Relaxed structures from a DFT study of these cases:
- RuO4 adsorbed on a full inhibitor layer of pyrrole (bound by pyrrole → C4H4N* + ½ H2; 3.9 per nm²) on bare TiN(100)
- the reaction RuO4 → RuO3* + O* at a full inhibitor layer of pyrrole (bound by pyrrole → C4H4N* + ½ H2; 3.9 per nm²), less one molecule per cell, on bare TiN(100)

They can include metastable forms and reference structures, such as a clean host or a free molecule. Learned potentials proposed many of the starting structures, and made any amorphous part.

A slab (C28H28N87O4RuTi80), relaxed in r2SCAN+rVV10 with the first 80 atoms held:
228
Lattice="13.3585 0 0 0 13.3585 0 0 0 27.5" pbc="T T F"
N 0 0 6
N 6.679 0 6
Ti 4.676 0.668 6
Ti 11.355 0.668 6
N 2.672 1.336 6
N 9.351 1.336 6
Ti 0.668 2.004 6
Ti 7.347 2.004 6
N 5.343 2.672 6
N 12.023 2.672 6
Ti 3.34 3.34 6
Ti 10.019 3.34 6
N 1.336 4.008 6
N 8.015 4.008 6
Ti 6.011 4.676 6
Ti 12.691 4.676 6
N 4.008 5.343 6
N 10.687 5.343 6
Ti 2.004 6.011 6
Ti 8.683 6.011 6
N 0 6.679 6
N 6.679 6.679 6
Ti 4.676 7.347 6
Ti 11.355 7.347 6
N 2.672 8.015 6
N 9.351 8.015 6
Ti 0.668 8.683 6
Ti 7.347 8.683 6
N 5.343 9.351 6
N 12.023 9.351 6
Ti 3.34 10.019 6
Ti 10.019 10.019 6
N 1.336 10.687 6
N 8.015 10.687 6
Ti 6.011 11.355 6
Ti 12.691 11.355 6
N 4.008 12.023 6
N 10.687 12.023 6
Ti 2.004 12.691 6
Ti 8.683 12.691 6
Ti 0 0 8.112
Ti 6.679 0 8.112
N 4.676 0.668 8.112
N 11.355 0.668 8.112
Ti 2.672 1.336 8.112
Ti 9.351 1.336 8.112
N 0.668 2.004 8.112
N 7.347 2.004 8.112
Ti 5.343 2.672 8.112
Ti 12.023 2.672 8.112
N 3.34 3.34 8.112
N 10.019 3.34 8.112
Ti 1.336 4.008 8.112
Ti 8.015 4.008 8.112
N 6.011 4.676 8.112
N 12.691 4.676 8.112
Ti 4.008 5.343 8.112
Ti 10.687 5.343 8.112
N 2.004 6.011 8.112
N 8.683 6.011 8.112
Ti 0 6.679 8.112
Ti 6.679 6.679 8.112
N 4.676 7.347 8.112
N 11.355 7.347 8.112
Ti 2.672 8.015 8.112
Ti 9.351 8.015 8.112
N 0.668 8.683 8.112
N 7.347 8.683 8.112
Ti 5.343 9.351 8.112
Ti 12.023 9.351 8.112
N 3.34 10.019 8.112
N 10.019 10.019 8.112
Ti 1.336 10.687 8.112
Ti 8.015 10.687 8.112
N 6.011 11.355 8.112
N 12.691 11.355 8.112
Ti 4.008 12.023 8.112
Ti 10.687 12.023 8.112
N 2.004 12.691 8.112
N 8.683 12.691 8.112
Ti 4.67 0.694 10.25
Ti 11.353 0.675 10.231
Ti 0.676 2.006 10.213
Ti 7.352 1.993 10.23
N 12.022 2.679 10.242
Ti 3.343 3.328 10.23
Ti 10.002 3.311 10.228
N 8.012 4.004 10.242
Ti 6 4.634 10.234
Ti 12.681 4.695 10.231
N 4.012 5.352 10.247
Ti 1.995 6.025 10.207
Ti 8.688 6.02 10.196
N 0.001 6.688 10.25
Ti 4.702 7.385 10.243
Ti 11.379 7.38 10.212
N 9.353 8.008 10.245
Ti 0.644 8.7 10.239
Ti 7.357 8.722 10.229
N 12.023 9.359 10.241
Ti 3.329 10.02 10.237
Ti 10.01 10.007 10.204
N 8.021 10.691 10.244
Ti 12.714 11.325 10.225
N 10.695 12.022 10.238
Ti 1.977 12.686 10.227
Ti 8.672 12.68 10.237
N 13.35 0 10.261
N 2.666 1.332 10.27
N 9.349 1.323 10.256
N 5.341 2.663 10.257
N 1.335 4.02 10.257
N 10.683 5.345 10.258
N 6.683 6.677 10.259
N 2.672 8.019 10.263
N 5.346 9.353 10.262
N 1.339 10.685 10.257
Ti 6.039 11.307 10.251
N 4.013 12.025 10.265
N 6.669 13.344 10.252
N 0.66 2.073 12.246
Ti 12.019 2.664 12.245
Ti 8.008 4.002 12.246
Ti 4.019 5.331 12.239
N 8.674 5.976 12.223
N 10.029 10.013 12.194
Ti 10.699 12.055 12.218
Ti 6.683 13.33 12.248
Ti 2.639 1.368 12.347
N 7.341 1.994 12.313
N 3.317 3.354 12.346
Ti 1.324 4.055 12.296
N 12.661 4.683 12.329
Ti 10.664 5.335 12.299
N 2.042 6.021 12.255
Ti 6.692 6.658 12.272
N 11.373 7.353 12.266
Ti 2.692 8.004 12.275
N 0.653 8.691 12.323
N 7.385 8.683 12.305
N 3.34 10.011 12.312
Ti 3.975 12.019 12.263
N 2.002 12.685 12.269
N 8.689 12.668 12.322
N 4.662 0.648 12.367
N 11.352 0.666 12.353
N 10.012 3.341 12.351
N 6.013 4.673 12.371
Ti 13.338 6.696 12.394
N 4.683 7.336 12.362
Ti 9.352 7.981 12.353
N 6.024 11.355 12.384
N 12.686 11.367 12.354
Ti 0.018 13.355 12.42
Ti 9.336 1.345 12.507
Ti 5.326 2.652 12.486
Ti 5.386 9.367 12.48
Ti 1.313 10.675 12.496
Ti 11.947 9.357 12.681
Ti 8.15 10.65 12.746
N 0.408 0.507 14.383
N 0.363 6.47 14.416
N 9.342 7.453 14.413
O 11.464 9.404 14.357
O 8.738 10.48 14.406
N 9.171 1.289 14.498
N 5.242 2.588 14.517
N 5.448 9.311 14.514
N 1.51 10.795 14.499
H 2.5 0.058 14.577
H 0.169 4.343 14.604
H 3.655 10.622 14.636
C 1.733 0.817 14.692
C 10.216 6.41 14.704
H 11.287 6.572 14.669
C 0.79 5.208 14.786
C 8.101 7.027 14.826
H 4.615 7.366 14.833
H 7.265 7.714 14.825
H 5.225 0.477 14.91
H 7.835 2.917 14.929
H 1.093 8.421 14.915
H 10.427 12.951 14.923
H 11.917 1.353 15.016
H 5.217 4.684 14.958
C 1.244 7.353 14.994
H 6.314 11.202 15.041
C 12.998 1.398 15.064
C 2.751 10.962 15.111
H 12.873 11.076 15.221
C 9.813 0.385 15.319
C 5.226 1.473 15.329
C 8.494 2.16 15.329
C 9.523 5.351 15.276
C 5.049 8.237 15.293
C 5.202 3.679 15.356
C 8.166 5.744 15.351
C 5.949 10.252 15.393
C 0.566 11.095 15.451
C 1.762 1.867 15.613
H 9.945 4.429 15.65
C 1.913 5.297 15.599
C 2.199 6.668 15.734
Ru 10.038 9.793 15.685
H 7.355 5.185 15.794
C 0.431 2.233 15.852
H 2.657 2.247 16.083
H 2.438 4.477 16.064
O 10.817 11.207 16.245
H 2.964 7.125 16.339
C 2.573 11.349 16.423
H 0.073 2.989 16.533
C 9.57 0.687 16.637
C 8.723 1.83 16.642
C 5.304 8.49 16.619
C 1.178 11.43 16.641
C 5.187 1.849 16.652
C 5.166 3.267 16.672
C 5.886 9.783 16.683
O 9.365 8.777 16.838
H 3.363 11.517 17.138
H 5.107 7.828 17.449
H 9.951 0.141 17.486
H 5.179 1.183 17.502
H 8.301 2.327 17.501
H 5.13 3.907 17.541
H 6.222 10.305 17.565
H 0.668 11.704 17.551

A slab (C24H24N86O4RuTi80), relaxed in r2SCAN+rVV10 with the first 80 atoms held:
219
Lattice="13.3585 0 0 0 13.3585 0 0 0 25" pbc="T T F"
N 0 0 6
N 6.679 0 6
Ti 4.676 0.668 6
Ti 11.355 0.668 6
N 2.672 1.336 6
N 9.351 1.336 6
Ti 0.668 2.004 6
Ti 7.347 2.004 6
N 5.343 2.672 6
N 12.023 2.672 6
Ti 3.34 3.34 6
Ti 10.019 3.34 6
N 1.336 4.008 6
N 8.015 4.008 6
Ti 6.011 4.676 6
Ti 12.691 4.676 6
N 4.008 5.343 6
N 10.687 5.343 6
Ti 2.004 6.011 6
Ti 8.683 6.011 6
N 0 6.679 6
N 6.679 6.679 6
Ti 4.676 7.347 6
Ti 11.355 7.347 6
N 2.672 8.015 6
N 9.351 8.015 6
Ti 0.668 8.683 6
Ti 7.347 8.683 6
N 5.343 9.351 6
N 12.023 9.351 6
Ti 3.34 10.019 6
Ti 10.019 10.019 6
N 1.336 10.687 6
N 8.015 10.687 6
Ti 6.011 11.355 6
Ti 12.691 11.355 6
N 4.008 12.023 6
N 10.687 12.023 6
Ti 2.004 12.691 6
Ti 8.683 12.691 6
Ti 0 0 8.112
Ti 6.679 0 8.112
N 4.676 0.668 8.112
N 11.355 0.668 8.112
Ti 2.672 1.336 8.112
Ti 9.351 1.336 8.112
N 0.668 2.004 8.112
N 7.347 2.004 8.112
Ti 5.343 2.672 8.112
Ti 12.023 2.672 8.112
N 3.34 3.34 8.112
N 10.019 3.34 8.112
Ti 1.336 4.008 8.112
Ti 8.015 4.008 8.112
N 6.011 4.676 8.112
N 12.691 4.676 8.112
Ti 4.008 5.343 8.112
Ti 10.687 5.343 8.112
N 2.004 6.011 8.112
N 8.683 6.011 8.112
Ti 0 6.679 8.112
Ti 6.679 6.679 8.112
N 4.676 7.347 8.112
N 11.355 7.347 8.112
Ti 2.672 8.015 8.112
Ti 9.351 8.015 8.112
N 0.668 8.683 8.112
N 7.347 8.683 8.112
Ti 5.343 9.351 8.112
Ti 12.023 9.351 8.112
N 3.34 10.019 8.112
N 10.019 10.019 8.112
Ti 1.336 10.687 8.112
Ti 8.015 10.687 8.112
N 6.011 11.355 8.112
N 12.691 11.355 8.112
Ti 4.008 12.023 8.112
Ti 10.687 12.023 8.112
N 2.004 12.691 8.112
N 8.683 12.691 8.112
Ti 4.692 0.696 10.239
Ti 11.364 0.694 10.217
Ti 0.659 2.013 10.225
Ti 7.351 2.032 10.222
Ti 3.356 3.336 10.215
Ti 6.027 4.641 10.216
Ti 12.653 4.676 10.228
N 10.684 5.34 10.232
N 4.018 5.351 10.249
Ti 1.989 6.009 10.195
Ti 8.716 6 10.23
Ti 11.341 7.323 10.222
Ti 4.678 7.384 10.236
N 2.665 8.011 10.249
Ti 0.661 8.689 10.235
Ti 7.358 8.684 10.224
Ti 3.329 10.012 10.233
Ti 10.014 10 10.218
N 8.013 10.693 10.245
Ti 5.993 11.317 10.234
Ti 12.694 11.35 10.23
N 4.008 12.028 10.249
Ti 2 12.672 10.213
Ti 8.683 12.709 10.222
N 0.005 13.356 10.25
N 2.67 1.334 10.25
N 9.352 1.342 10.257
N 5.346 2.671 10.253
N 12.022 2.674 10.252
Ti 10.02 3.346 10.273
N 1.333 4.009 10.259
N 8.024 4.013 10.259
N 6.683 6.674 10.251
N 13.355 6.68 10.257
N 9.35 8.01 10.258
N 12.015 9.343 10.265
N 5.342 9.35 10.255
N 1.331 10.681 10.26
N 10.686 12.027 10.254
N 6.678 13.356 10.259
Ti 4.005 5.338 12.245
N 2.038 6 12.216
Ti 6.671 6.704 12.235
Ti 8.016 10.683 12.248
N 11.371 0.651 12.269
Ti 2.681 1.355 12.252
N 7.338 1.992 12.281
N 10.028 3.335 12.318
N 3.324 3.353 12.312
Ti 1.354 4.042 12.302
N 12.7 4.681 12.255
N 8.668 6.045 12.305
N 11.369 7.328 12.298
Ti 2.672 7.994 12.274
N 7.364 8.675 12.329
Ti 11.996 9.366 12.3
N 3.322 10.012 12.336
N 10.009 10.055 12.292
N 12.659 11.343 12.322
Ti 3.986 12.019 12.254
Ti 10.653 12.04 12.271
N 2.028 12.709 12.278
N 8.675 12.684 12.304
Ti 0.036 13.317 12.288
Ti 6.691 13.345 12.269
N 4.676 0.658 12.356
Ti 9.345 1.319 12.368
N 0.694 2.003 12.368
N 6.009 4.691 12.352
Ti 0.009 6.689 12.39
N 4.673 7.34 12.356
N 0.652 8.684 12.351
Ti 1.301 10.664 12.424
N 6.008 11.358 12.366
Ti 12.096 2.629 12.538
Ti 5.332 2.662 12.461
Ti 9.355 8.014 12.456
Ti 5.335 9.356 12.463
Ti 7.962 4.027 12.556
Ti 10.71 5.366 12.713
O 11.819 2.628 14.283
O 8.228 3.842 14.285
O 10.679 5.13 14.405
N 0.527 6.419 14.422
N 9.754 8.249 14.434
N 5.153 2.695 14.496
N 5.409 9.305 14.505
N 1.202 11.137 14.454
H 11.887 7.965 14.577
H 12.763 12.288 14.617
H 4.076 0.86 14.747
N 9.357 1.21 14.669
Ru 10.001 3.191 14.697
H 13.31 4.369 14.66
C 0.766 5.082 14.699
C 1.653 7.092 14.83
H 1.672 8.179 14.825
C 0.473 12.271 14.785
C 10.242 0.165 14.91
H 11.298 0.368 14.865
H 5.297 7.199 14.852
C 11.021 8.498 14.946
C 8.091 0.745 15.021
H 7.253 1.43 15.031
H 3.171 10.516 14.982
H 5.591 11.379 14.973
H 6.07 4.541 15.07
C 2.418 11.286 15.06
C 4.393 1.784 15.203
C 2.036 4.918 15.247
H 7.797 8.7 15.153
C 2.602 6.208 15.337
C 5.418 8.176 15.294
C 8.859 8.758 15.333
C 9.553 12.413 15.339
C 5.44 3.72 15.371
C 5.585 10.371 15.359
C 8.183 12.786 15.417
H 2.471 3.996 15.607
H 9.981 11.463 15.623
C 1.229 13.111 15.597
H 3.54 6.473 15.795
H 7.379 12.163 15.772
C 2.477 12.479 15.77
H 0.893 0.677 16.042
C 10.903 9.125 16.179
O 10.034 3.234 16.387
C 9.526 9.282 16.43
H 3.305 12.814 16.374
C 4.216 2.218 16.503
C 4.894 3.456 16.61
C 5.586 8.519 16.62
C 5.686 9.931 16.662
H 11.722 9.385 16.833
H 3.678 1.703 17.284
H 9.061 9.72 17.3
H 4.985 4.074 17.49
H 5.643 7.836 17.454
H 5.813 10.548 17.538

A slab (C24H24N86O4RuTi80), relaxed in r2SCAN+rVV10 with the first 80 atoms held:
219
Lattice="13.3585 0 0 0 13.3585 0 0 0 25" pbc="T T F"
N 0 0 6
N 6.679 0 6
Ti 4.676 0.668 6
Ti 11.355 0.668 6
N 2.672 1.336 6
N 9.351 1.336 6
Ti 0.668 2.004 6
Ti 7.347 2.004 6
N 5.343 2.672 6
N 12.023 2.672 6
Ti 3.34 3.34 6
Ti 10.019 3.34 6
N 1.336 4.008 6
N 8.015 4.008 6
Ti 6.011 4.676 6
Ti 12.691 4.676 6
N 4.008 5.343 6
N 10.687 5.343 6
Ti 2.004 6.011 6
Ti 8.683 6.011 6
N 0 6.679 6
N 6.679 6.679 6
Ti 4.676 7.347 6
Ti 11.355 7.347 6
N 2.672 8.015 6
N 9.351 8.015 6
Ti 0.668 8.683 6
Ti 7.347 8.683 6
N 5.343 9.351 6
N 12.023 9.351 6
Ti 3.34 10.019 6
Ti 10.019 10.019 6
N 1.336 10.687 6
N 8.015 10.687 6
Ti 6.011 11.355 6
Ti 12.691 11.355 6
N 4.008 12.023 6
N 10.687 12.023 6
Ti 2.004 12.691 6
Ti 8.683 12.691 6
Ti 0 0 8.112
Ti 6.679 0 8.112
N 4.676 0.668 8.112
N 11.355 0.668 8.112
Ti 2.672 1.336 8.112
Ti 9.351 1.336 8.112
N 0.668 2.004 8.112
N 7.347 2.004 8.112
Ti 5.343 2.672 8.112
Ti 12.023 2.672 8.112
N 3.34 3.34 8.112
N 10.019 3.34 8.112
Ti 1.336 4.008 8.112
Ti 8.015 4.008 8.112
N 6.011 4.676 8.112
N 12.691 4.676 8.112
Ti 4.008 5.343 8.112
Ti 10.687 5.343 8.112
N 2.004 6.011 8.112
N 8.683 6.011 8.112
Ti 0 6.679 8.112
Ti 6.679 6.679 8.112
N 4.676 7.347 8.112
N 11.355 7.347 8.112
Ti 2.672 8.015 8.112
Ti 9.351 8.015 8.112
N 0.668 8.683 8.112
N 7.347 8.683 8.112
Ti 5.343 9.351 8.112
Ti 12.023 9.351 8.112
N 3.34 10.019 8.112
N 10.019 10.019 8.112
Ti 1.336 10.687 8.112
Ti 8.015 10.687 8.112
N 6.011 11.355 8.112
N 12.691 11.355 8.112
Ti 4.008 12.023 8.112
Ti 10.687 12.023 8.112
N 2.004 12.691 8.112
N 8.683 12.691 8.112
N 6.682 0.001 10.248
Ti 4.688 0.685 10.235
Ti 11.355 0.7 10.212
N 2.67 1.33 10.249
Ti 0.661 2.018 10.218
Ti 7.352 2.037 10.218
Ti 3.355 3.334 10.219
Ti 6.024 4.645 10.217
Ti 12.647 4.678 10.237
N 10.684 5.344 10.243
Ti 1.985 6.004 10.193
Ti 8.72 6.002 10.246
Ti 11.336 7.334 10.24
Ti 4.679 7.377 10.241
N 2.668 8.009 10.246
Ti 0.666 8.689 10.239
Ti 7.368 8.679 10.226
Ti 3.332 10.018 10.217
Ti 10.023 9.991 10.226
N 8.019 10.689 10.241
Ti 5.993 11.325 10.218
Ti 12.69 11.349 10.209
Ti 2.016 12.664 10.238
Ti 8.688 12.707 10.208
N 0.006 13.356 10.243
N 9.35 1.345 10.253
N 5.343 2.669 10.253
N 12.022 2.674 10.252
Ti 10.019 3.346 10.275
N 1.329 4.008 10.257
N 8.021 4.015 10.258
N 4.017 5.349 10.252
N 6.684 6.674 10.256
N 13.35 6.681 10.268
N 9.353 8.01 10.265
N 5.345 9.348 10.258
N 12.022 9.343 10.268
N 1.332 10.683 10.254
N 4.013 12.024 10.251
N 10.685 12.025 10.256
N 2.031 5.994 12.204
Ti 6.663 6.707 12.243
Ti 8.031 10.685 12.242
Ti 0.02 13.315 12.247
N 4.686 0.646 12.337
N 11.364 0.647 12.27
Ti 2.68 1.342 12.254
N 7.332 1.994 12.269
N 3.321 3.348 12.306
N 10.022 3.327 12.317
Ti 1.353 4.036 12.298
N 12.695 4.678 12.264
Ti 4 5.339 12.255
N 8.666 6.035 12.302
Ti 2.685 7.99 12.268
N 0.672 8.672 12.324
N 7.34 8.689 12.335
Ti 12.025 9.395 12.304
N 3.303 10.006 12.283
N 10.028 10.045 12.334
N 6.046 11.367 12.283
N 12.659 11.38 12.265
Ti 4.003 12.005 12.304
Ti 10.655 12.041 12.272
N 8.679 12.682 12.277
Ti 6.709 13.349 12.257
Ti 9.348 1.319 12.374
N 0.692 1.997 12.367
N 6 4.686 12.363
Ti 0.008 6.698 12.403
N 11.364 7.35 12.39
N 4.679 7.351 12.39
Ti 5.354 9.38 12.424
Ti 1.349 10.667 12.423
N 2.022 12.686 12.362
Ti 5.317 2.645 12.453
Ti 12.095 2.618 12.549
Ti 9.353 8.027 12.513
Ti 7.946 4.025 12.559
Ti 10.706 5.35 12.724
O 11.799 2.563 14.284
O 8.193 3.807 14.283
O 10.665 5.044 14.407
N 5.092 9.92 14.431
N 0.836 10.736 14.431
H 5.234 12.072 14.441
N 5.045 2.536 14.49
N 0.598 6.433 14.455
N 9.267 8.173 14.523
N 9.25 1.121 14.646
H 3.914 0.712 14.65
Ru 9.961 3.104 14.662
H 13.242 4.428 14.702
C 0.748 5.079 14.708
H 13.088 8.909 14.697
C 1.801 7.007 14.782
H 1.917 8.089 14.785
H 7.325 9.08 14.769
C 4.673 11.207 14.772
C 10.052 0.01 14.891
H 11.124 0.114 14.852
C 7.945 0.737 14.943
C 13.131 9.976 14.88
H 1.428 12.742 14.86
H 7.157 1.476 14.956
C 0.683 11.973 15.007
C 4.22 1.629 15.134
C 2.039 4.802 15.148
H 11.16 7.367 15.123
H 6.016 4.313 15.168
C 2.716 6.043 15.202
H 4.633 8.021 15.233
C 8.243 8.773 15.243
C 4.478 9.087 15.31
C 9.271 12.301 15.283
C 7.929 12.765 15.318
C 5.347 3.504 15.418
C 10.264 7.884 15.429
H 2.422 3.846 15.479
H 3.711 6.2 15.59
H 9.611 11.312 15.551
H 7.068 12.204 15.65
C 12.342 10.717 15.751
C 12.927 11.995 15.834
C 3.84 11.148 15.884
C 3.703 9.793 16.222
H 11.487 10.339 16.29
C 4.023 2.014 16.447
O 9.98 3.114 16.357
H 3.417 11.993 16.405
H 12.611 12.821 16.454
C 4.75 3.213 16.629
C 8.592 8.851 16.573
C 9.884 8.279 16.692
H 3.122 9.375 17.03
H 3.445 1.483 17.188
H 7.979 9.256 17.364
H 4.841 3.788 17.538
H 10.46 8.147 17.595

A slab (C24H24N86O4RuTi80, net moment 1.4 μB), relaxed in r2SCAN+rVV10 with the first 80 atoms held:
219
Lattice="13.3585 0 0 0 13.3585 0 0 0 25" pbc="T T F"
N 0 0 6
N 6.679 0 6
Ti 4.676 0.668 6
Ti 11.355 0.668 6
N 2.672 1.336 6
N 9.351 1.336 6
Ti 0.668 2.004 6
Ti 7.347 2.004 6
N 5.343 2.672 6
N 12.023 2.672 6
Ti 3.34 3.34 6
Ti 10.019 3.34 6
N 1.336 4.008 6
N 8.015 4.008 6
Ti 6.011 4.676 6
Ti 12.691 4.676 6
N 4.008 5.343 6
N 10.687 5.343 6
Ti 2.004 6.011 6
Ti 8.683 6.011 6
N 0 6.679 6
N 6.679 6.679 6
Ti 4.676 7.347 6
Ti 11.355 7.347 6
N 2.672 8.015 6
N 9.351 8.015 6
Ti 0.668 8.683 6
Ti 7.347 8.683 6
N 5.343 9.351 6
N 12.023 9.351 6
Ti 3.34 10.019 6
Ti 10.019 10.019 6
N 1.336 10.687 6
N 8.015 10.687 6
Ti 6.011 11.355 6
Ti 12.691 11.355 6
N 4.008 12.023 6
N 10.687 12.023 6
Ti 2.004 12.691 6
Ti 8.683 12.691 6
Ti 0 0 8.112
Ti 6.679 0 8.112
N 4.676 0.668 8.112
N 11.355 0.668 8.112
Ti 2.672 1.336 8.112
Ti 9.351 1.336 8.112
N 0.668 2.004 8.112
N 7.347 2.004 8.112
Ti 5.343 2.672 8.112
Ti 12.023 2.672 8.112
N 3.34 3.34 8.112
N 10.019 3.34 8.112
Ti 1.336 4.008 8.112
Ti 8.015 4.008 8.112
N 6.011 4.676 8.112
N 12.691 4.676 8.112
Ti 4.008 5.343 8.112
Ti 10.687 5.343 8.112
N 2.004 6.011 8.112
N 8.683 6.011 8.112
Ti 0 6.679 8.112
Ti 6.679 6.679 8.112
N 4.676 7.347 8.112
N 11.355 7.347 8.112
Ti 2.672 8.015 8.112
Ti 9.351 8.015 8.112
N 0.668 8.683 8.112
N 7.347 8.683 8.112
Ti 5.343 9.351 8.112
Ti 12.023 9.351 8.112
N 3.34 10.019 8.112
N 10.019 10.019 8.112
Ti 1.336 10.687 8.112
Ti 8.015 10.687 8.112
N 6.011 11.355 8.112
N 12.691 11.355 8.112
Ti 4.008 12.023 8.112
Ti 10.687 12.023 8.112
N 2.004 12.691 8.112
N 8.683 12.691 8.112
Ti 4.693 0.695 10.239
Ti 11.367 0.696 10.219
Ti 0.654 2.014 10.229
Ti 7.349 2.036 10.224
Ti 3.356 3.337 10.214
Ti 6.031 4.64 10.219
Ti 12.655 4.671 10.228
N 10.683 5.338 10.24
Ti 1.988 6.01 10.194
Ti 8.711 5.997 10.23
Ti 11.344 7.324 10.219
Ti 4.679 7.383 10.236
N 2.666 8.012 10.249
Ti 0.661 8.69 10.234
Ti 7.358 8.685 10.224
Ti 3.329 10.013 10.234
Ti 10.016 10 10.216
N 8.013 10.691 10.242
Ti 5.993 11.319 10.233
Ti 12.695 11.349 10.23
N 4.007 12.028 10.249
Ti 1.998 12.674 10.213
Ti 8.679 12.704 10.221
N 0.004 13.357 10.25
N 2.669 1.335 10.252
N 9.352 1.343 10.254
N 5.345 2.672 10.252
N 12.021 2.673 10.251
Ti 10.021 3.35 10.257
N 1.332 4.009 10.259
N 8.024 4.013 10.256
N 4.019 5.351 10.25
N 6.683 6.674 10.251
N 13.356 6.68 10.256
N 9.35 8.01 10.257
N 12.015 9.343 10.265
N 5.342 9.35 10.255
N 1.333 10.682 10.26
N 10.686 12.026 10.252
N 6.678 13.357 10.258
Ti 4.002 5.338 12.246
N 2.038 6 12.216
Ti 6.671 6.7 12.235
Ti 8.018 10.688 12.245
N 11.371 0.649 12.28
Ti 9.337 1.294 12.332
Ti 2.682 1.355 12.253
N 7.336 1.997 12.283
N 10.022 3.323 12.32
N 3.322 3.353 12.309
Ti 1.349 4.038 12.301
N 12.701 4.68 12.252
N 8.668 6.047 12.301
N 11.371 7.328 12.288
Ti 2.674 7.996 12.274
N 7.366 8.674 12.328
Ti 11.995 9.362 12.307
N 3.324 10.012 12.338
N 10.008 10.056 12.289
N 12.66 11.342 12.322
Ti 3.986 12.02 12.253
Ti 10.66 12.035 12.262
N 2.027 12.711 12.275
N 8.675 12.686 12.32
Ti 0.034 13.325 12.289
Ti 6.686 13.348 12.271
N 4.676 0.659 12.357
N 0.691 2.003 12.372
N 6.009 4.691 12.35
Ti 0.016 6.69 12.388
N 4.674 7.34 12.358
N 0.652 8.685 12.352
Ti 1.301 10.664 12.425
N 6.007 11.359 12.363
Ti 5.335 2.668 12.459
Ti 9.352 8.015 12.451
Ti 5.337 9.357 12.463
Ti 12.077 2.63 12.572
Ti 7.979 4.021 12.587
Ti 10.716 5.375 12.671
O 11.827 2.662 14.316
O 8.241 3.889 14.316
O 10.683 5.14 14.372
N 0.528 6.424 14.422
N 9.782 8.253 14.425
N 5.147 2.713 14.494
H 11.917 7.982 14.549
N 5.432 9.316 14.504
N 1.214 11.14 14.455
N 9.35 1.277 14.627
H 12.763 12.271 14.619
H 13.314 4.373 14.66
C 0.768 5.088 14.7
H 4.109 0.858 14.761
Ru 10.023 3.267 14.797
C 1.653 7.099 14.83
H 1.671 8.185 14.825
C 0.472 12.263 14.793
C 10.21 0.226 14.945
H 11.272 0.393 14.881
H 5.29 7.214 14.862
C 11.058 8.539 14.898
C 8.072 0.863 15.013
H 7.25 1.564 14.98
H 3.19 10.536 14.982
H 5.659 11.388 14.955
H 6.033 4.578 15.054
C 2.428 11.298 15.062
C 4.411 1.79 15.21
C 2.037 4.925 15.249
H 7.835 8.697 15.172
C 2.602 6.215 15.339
C 5.432 8.19 15.299
C 8.901 8.775 15.326
C 5.635 10.384 15.349
C 5.422 3.747 15.363
C 9.496 12.526 15.446
C 8.132 12.935 15.494
H 2.473 4.004 15.61
C 1.217 13.104 15.613
H 3.54 6.481 15.798
H 9.901 11.584 15.78
C 2.472 12.485 15.783
H 7.311 12.359 15.889
H 0.872 0.665 16.062
C 10.956 9.204 16.114
C 9.583 9.345 16.392
H 3.295 12.824 16.392
C 4.239 2.224 16.51
O 10.047 3.284 16.488
C 4.893 3.476 16.608
C 5.618 8.538 16.621
H 11.785 9.495 16.742
C 5.741 9.949 16.654
H 3.719 1.701 17.299
H 9.13 9.796 17.261
H 4.979 4.099 17.485
H 5.671 7.86 17.458
H 5.886 10.569 17.525
